Relaxed structures from a DFT study of Mg on Ga's site at the antiphase boundary on (110) in GaAs (F-43m); after sliding sideways from the ideal structure

They can include metastable forms, forms that only their symmetry keeps from distorting, and reference structures, such as a clean host or a free molecule. Many lattices were held, and may come from another functional. Learned potentials proposed many of the starting structures, and made any amorphous part.

A periodic cell with the fault and a point defect at one site (108 As, 107 Ga and 1 Mg atoms, charge -1), relaxed in r2SCAN:
216
Lattice="0 11.3437 0 -12.0318 0 0 0 0 36.1827" pbc="T T T"
As -8.022 4.415 0.95
As -4.01 4.415 0.95
As 0 4.415 0.947
As -8.021 10.086 0.949
As -4.011 10.086 0.949
As 0 10.087 0.95
Ga -10.027 2.996 0.962
Ga -6.016 2.997 0.963
Ga -2.005 2.996 0.962
Ga -10.027 8.669 0.962
Ga -6.016 8.667 0.963
Ga -2.005 8.669 0.962
Ga -8.021 0.161 2.949
Ga -4.011 0.161 2.949
Ga 0 5.833 2.945
Ga 0 0.161 2.95
As -10.026 1.579 2.975
As -6.016 1.58 2.975
As -2.006 1.579 2.975
Ga -8.022 5.831 2.951
Ga -4.01 5.831 2.951
As -6.016 7.25 2.975
As -10.027 7.251 2.974
As -2.005 7.251 2.974
As 0 4.431 4.942
As -8.02 10.104 4.95
As -4.012 10.104 4.95
Ga -10.026 3.019 4.979
Ga -6.016 3.02 4.98
Ga -2.005 3.019 4.979
As -8.022 4.432 4.953
As -4.01 4.432 4.953
Ga -10.026 8.693 4.977
Ga -6.016 8.69 4.978
Ga -2.005 8.693 4.977
As 0 10.104 4.951
As -10.026 1.499 6.943
As -6.016 1.502 6.944
As -2.005 1.499 6.943
As -10.027 7.176 6.94
As -6.016 7.173 6.943
As -2.005 7.176 6.94
Ga 0 5.716 7.04
Ga -8.02 0.043 7.052
Ga -4.012 0.043 7.052
Ga 0 0.042 7.055
Ga -8.023 5.719 7.054
Ga -4.008 5.718 7.054
Ga -8.026 4.218 8.945
Ga -4.005 4.218 8.945
Ga 0 4.214 8.924
Ga -8.019 9.889 8.945
Ga -4.012 9.889 8.945
As -10.028 2.758 9.045
As -6.016 2.769 9.043
As -2.004 2.758 9.045
As -10.025 8.433 9.046
As -6.016 8.429 9.049
As -2.007 8.432 9.046
Ga 0 9.889 8.951
Ga -10.027 1.246 11.029
Ga -2.005 1.246 11.029
Ga -6.016 1.252 11.017
As -8.025 5.491 11.043
As -4.006 5.491 11.043
As 0 5.494 11.008
Ga -10.029 6.908 11.017
Ga -6.016 6.894 11.015
Ga -2.003 6.908 11.017
As -8.016 11.182 11.033
As -4.016 11.182 11.033
As 0 11.177 11.041
As -10.034 2.675 13.029
As -6.016 2.676 13.023
As -1.998 2.675 13.029
Ga 0 4.124 13.035
As -6.016 8.326 13.008
As -10.014 8.369 12.996
As -2.017 8.369 12.996
Ga -8.003 9.76 13.026
Ga -4.028 9.76 13.026
Ga 0 9.771 13.048
Ga -8.027 4.088 13.057
Ga -4.004 4.088 13.057
Ga -9.999 1.235 15.049
Ga -6.016 1.244 15.038
Ga -2.032 1.235 15.049
As 0 5.561 14.976
Ga -10.041 6.938 15
Ga -6.016 6.903 15.034
Ga -1.991 6.938 15
As -8.007 11.153 15.028
As -4.024 11.153 15.029
As 0 11.184 15.044
As -8.033 5.506 15.051
As -3.998 5.506 15.051
As -9.977 2.617 17.042
As -2.056 2.617 17.042
As -6.016 2.673 17.042
Ga -8.03 4.05 17.042
Ga -4.002 4.051 17.042
Mg 0 4.094 17.042
As -10.029 8.333 17.042
As -6.016 8.328 17.042
As -2.003 8.333 17.042
Ga -8.024 9.745 17.042
Ga -4.008 9.745 17.042
Ga 0 9.757 17.042
Ga -9.999 1.235 19.035
Ga -6.016 1.244 19.045
Ga -2.032 1.235 19.035
As -8.033 5.506 19.034
As -3.999 5.506 19.034
As 0 11.184 19.04
As 0 5.562 19.107
Ga -10.041 6.938 19.084
Ga -6.016 6.902 19.051
Ga -1.991 6.938 19.084
As -8.007 11.153 19.056
As -4.025 11.153 19.056
Ga -8.027 4.088 21.027
Ga -4.005 4.088 21.027
Ga 0 4.124 21.048
Ga 0 9.771 21.035
As -10.034 2.675 21.055
As -6.016 2.676 21.061
As -1.998 2.675 21.055
As -6.016 8.326 21.076
As -10.014 8.369 21.088
As -2.018 8.369 21.088
Ga -8.004 9.76 21.058
Ga -4.029 9.76 21.058
As -8.026 5.491 23.041
As -4.007 5.49 23.041
As 0 11.177 23.042
Ga -10.027 1.246 23.054
Ga -2.006 1.246 23.054
Ga -6.016 1.25 23.066
As 0 5.494 23.075
Ga -10.029 6.908 23.067
Ga -6.016 6.893 23.069
Ga -2.004 6.908 23.067
As -8.016 11.181 23.051
As -4.016 11.181 23.051
As -10.028 2.758 25.039
As -6.016 2.768 25.04
As -2.004 2.758 25.039
As -10.025 8.433 25.038
As -6.016 8.428 25.035
As -2.007 8.432 25.038
Ga -8.026 4.217 25.139
Ga -4.006 4.217 25.139
Ga -8.02 9.889 25.138
Ga -4.013 9.889 25.139
Ga 0 9.889 25.133
Ga 0 4.214 25.159
Ga -8.02 0.043 27.032
Ga -4.012 0.043 27.032
Ga 0 0.042 27.029
Ga -8.023 5.717 27.03
Ga -4.009 5.717 27.03
Ga 0 5.716 27.043
As -10.026 1.498 27.141
As -6.016 1.502 27.141
As -2.006 1.498 27.141
As -10.027 7.176 27.143
As -6.016 7.173 27.141
As -2.005 7.176 27.143
Ga -10.027 3.019 29.105
Ga -6.016 3.02 29.104
Ga -2.006 3.019 29.105
As -8.022 4.432 29.131
As -4.011 4.432 29.131
As 0 4.431 29.14
Ga -10.027 8.693 29.107
Ga -6.016 8.691 29.105
Ga -2.006 8.693 29.107
As -8.021 10.104 29.134
As -4.012 10.104 29.134
As 0 10.104 29.132
Ga -8.021 0.161 31.134
Ga -4.011 0.161 31.134
Ga 0 0.162 31.132
As -10.026 1.579 31.109
As -6.016 1.58 31.109
As -2.006 1.579 31.109
Ga -8.022 5.832 31.133
Ga -4.011 5.832 31.133
Ga 0 5.833 31.138
As -10.027 7.251 31.109
As -6.016 7.25 31.108
As -2.006 7.251 31.109
Ga -10.026 2.997 33.121
Ga -6.016 2.996 33.121
Ga -2.006 2.997 33.121
As -8.021 4.415 33.134
As -4.011 4.415 33.134
As 0 4.415 33.136
Ga -10.026 8.669 33.121
Ga -6.016 8.667 33.121
Ga -2.006 8.669 33.121
As -8.021 10.087 33.134
As -4.012 10.087 33.134
As 0 10.087 33.133
Ga -8.021 0.16 35.133
Ga -4.011 0.16 35.133
Ga 0 0.161 35.133
As -10.026 1.579 35.133
As -6.016 1.58 35.133
As -2.006 1.579 35.133
Ga -8.022 5.832 35.133
Ga -4.01 5.832 35.133
Ga 0 5.833 35.132
As -10.027 7.252 35.133
As -6.016 7.251 35.133
As -2.005 7.252 35.133
